Relaxed structures: Fm-3m Pb(100) on R-3 ZnTiO3(10-14)

6 cells of Pb(100) on 2 of ZnTiO3(10-14), with [001] along [1-210]; the film is strained by +2.1% and +0.1% in the plane and −1.9% along its normal. The learned potential PET-MAD placed the film on the substrate, for up to three pairs of terminations. DFT then relaxed up to 6 Å on each side of the interface, with the rest of the substrate held and the rest of the film rigid, and the same atoms of each slab alone.

The interface (O84Pb30Ti28Zn28), relaxed in r2SCAN+rVV10:
170
Lattice="5.0694 0 0 0 14.8988 0 0 0 44.8" pbc="T T F"
O 3.491 0.071 7.199
O 3.491 7.52 7.199
O 0.749 1.161 7.885
O 4.36 4.83 7.886
O 0.749 8.61 7.885
O 4.36 12.279 7.886
Ti 4.823 6.61 8.153
Ti 4.823 14.059 8.153
Zn 4.944 2.859 8.354
Zn 4.944 10.309 8.354
Ti 2.383 0.662 8.497
Ti 2.383 8.112 8.497
Zn 2.591 4.574 8.742
O 1.576 6.26 8.703
Zn 2.591 12.024 8.742
O 1.576 13.709 8.703
O 3.098 2.454 8.892
O 3.098 9.903 8.892
O 3.993 7.142 9.691
O 3.993 14.591 9.691
O 0.966 3.591 9.857
O 0.966 11.04 9.857
O 1.784 0.894 10.56
O 1.784 8.344 10.56
O 3.354 4.522 10.67
O 3.354 11.971 10.67
Ti 2.495 2.582 10.862
Ti 2.495 10.032 10.862
Zn 2.507 6.346 10.98
Zn 2.507 13.795 10.98
Zn 5.03 0.449 11.245
Zn 5.03 7.898 11.245
Ti 5.05 4.131 11.359
Ti 5.05 11.58 11.359
O 4.189 2.239 11.579
O 4.189 9.688 11.579
O 0.696 5.835 11.653
O 0.696 13.285 11.653
O 1.531 3.185 12.371
O 1.531 10.634 12.371
O 3.517 6.996 12.57
O 3.517 14.445 12.57
O 0.852 0.5 13.32
O 4.369 4.363 13.287
O 0.852 7.949 13.32
O 4.369 11.812 13.287
Ti 0 6.076 13.598
Ti 0 13.525 13.598
Zn 0 2.292 13.672
Zn 0 9.742 13.672
Zn 2.535 3.907 13.987
Zn 2.535 11.356 13.987
Ti 2.535 0.123 14.062
Ti 2.535 7.573 14.062
O 1.682 5.699 14.339
O 1.682 13.149 14.339
O 3.235 1.836 14.373
O 3.235 9.286 14.373
O 4.087 6.652 15.089
O 4.087 14.102 15.089
O 0.982 2.996 15.286
O 0.982 10.446 15.286
O 1.834 0.363 16.002
O 3.387 3.949 16.036
O 1.834 7.812 16.002
O 3.387 11.399 16.036
Ti 2.535 2.076 16.313
Ti 2.535 9.525 16.313
Zn 2.535 5.742 16.387
Zn 2.535 13.191 16.387
Zn 0 7.356 16.702
Zn 0 14.806 16.702
Ti 0 3.573 16.777
Ti 0 11.022 16.777
O 4.217 1.7 17.054
O 0.7 5.286 17.088
O 4.217 9.149 17.054
O 0.7 12.736 17.088
O 1.552 2.653 17.804
O 1.552 10.102 17.804
O 3.517 6.446 18.001
O 3.517 13.896 18.001
O 4.369 3.813 18.717
O 4.369 11.262 18.717
O 0.852 7.399 18.751
O 0.852 14.848 18.751
Ti 0 5.526 19.028
Ti 0 12.975 19.028
Zn 0 1.742 19.103
Zn 0 9.192 19.103
Zn 2.535 3.357 19.418
Zn 2.535 10.806 19.418
Ti 2.535 7.023 19.492
Ti 2.535 14.472 19.492
O 3.235 1.286 19.803
O 1.682 5.149 19.77
O 3.235 8.736 19.803
O 1.682 12.599 19.77
O 4.081 6.092 20.507
O 4.086 13.546 20.507
O 0.998 2.451 20.747
O 0.997 9.909 20.713
O 1.836 7.263 21.426
O 1.84 14.712 21.449
O 3.41 3.394 21.507
O 3.406 10.849 21.483
Ti 2.545 8.965 21.729
Ti 2.55 1.522 21.765
Zn 2.553 5.181 21.822
Zn 2.545 12.632 21.797
Zn 0.018 6.777 22.1
Zn 0.013 14.236 22.112
Ti 0.018 3.029 22.244
Ti 0.019 10.487 22.205
O 4.241 8.588 22.426
O 4.248 1.137 22.468
O 0.727 4.742 22.518
O 0.733 12.186 22.526
O 1.565 9.525 23.224
O 1.59 2.079 23.285
O 3.574 5.945 23.376
O 3.594 13.349 23.357
O 4.454 3.227 24.229
O 4.46 10.638 24.185
O 0.926 6.878 24.255
O 0.934 14.26 24.337
Zn 5.02 8.569 24.394
Zn 0.039 1.156 24.477
Ti 0.123 5.017 24.495
Ti 0.12 12.402 24.514
Zn 2.62 10.175 24.795
Zn 2.611 2.793 24.916
Ti 2.705 6.48 24.902
Ti 2.734 13.894 24.862
O 3.337 0.668 25.202
O 1.756 4.623 25.186
O 3.225 8.255 25.196
O 1.745 11.917 25.199
O 4.132 5.612 25.875
O 4.084 12.946 25.878
Pb 1.91 1.819 27.649
Pb 4.4 4.006 27.819
Pb 4.544 9.227 27.784
Pb 2.034 11.46 27.884
Pb 4.742 14.295 27.931
Pb 1.805 6.811 28.036
Pb 1.99 4.183 30.151
Pb 4.479 6.674 30.179
Pb 4.602 11.664 30.187
Pb 2.144 14.148 30.239
Pb 4.632 1.734 30.335
Pb 1.992 9.156 30.267
Pb 2.018 1.739 32.673
Pb 4.553 4.222 32.673
Pb 2.018 6.706 32.673
Pb 4.553 9.189 32.673
Pb 2.018 11.672 32.673
Pb 4.553 14.155 32.673
Pb 4.554 1.738 35.187
Pb 2.019 4.221 35.187
Pb 4.554 6.704 35.187
Pb 2.019 9.187 35.187
Pb 4.554 11.67 35.187
Pb 2.019 14.153 35.187
Pb 2.022 1.737 37.518
Pb 4.557 4.22 37.518
Pb 2.022 6.703 37.518
Pb 4.557 9.186 37.518
Pb 2.022 11.669 37.518
Pb 4.557 14.152 37.518

The strained slab of Fm-3m Pb(100) alone (Pb30), relaxed in r2SCAN+rVV10:
30
Lattice="5.0694 0 0 0 14.8988 0 0 0 23.04" pbc="T T F"
Pb 2.013 1.759 6.709
Pb 4.551 4.224 6.709
Pb 2.013 6.723 6.712
Pb 4.553 9.193 6.71
Pb 2.01 11.688 6.711
Pb 4.551 14.157 6.712
Pb 4.548 1.747 8.976
Pb 2.013 4.235 8.977
Pb 4.548 6.712 8.976
Pb 2.015 9.2 8.977
Pb 4.545 11.68 8.977
Pb 2.013 14.168 8.976
Pb 2.011 1.746 11.512
Pb 4.546 4.229 11.512
Pb 2.011 6.712 11.512
Pb 4.546 9.195 11.512
Pb 2.011 11.678 11.512
Pb 4.546 14.162 11.512
Pb 4.547 1.744 14.026
Pb 2.013 4.228 14.026
Pb 4.547 6.711 14.026
Pb 2.013 9.194 14.026
Pb 4.547 11.677 14.026
Pb 2.013 14.16 14.026
Pb 2.015 1.743 16.357
Pb 4.55 4.226 16.357
Pb 2.015 6.71 16.357
Pb 4.55 9.193 16.357
Pb 2.015 11.676 16.357
Pb 4.55 14.159 16.357
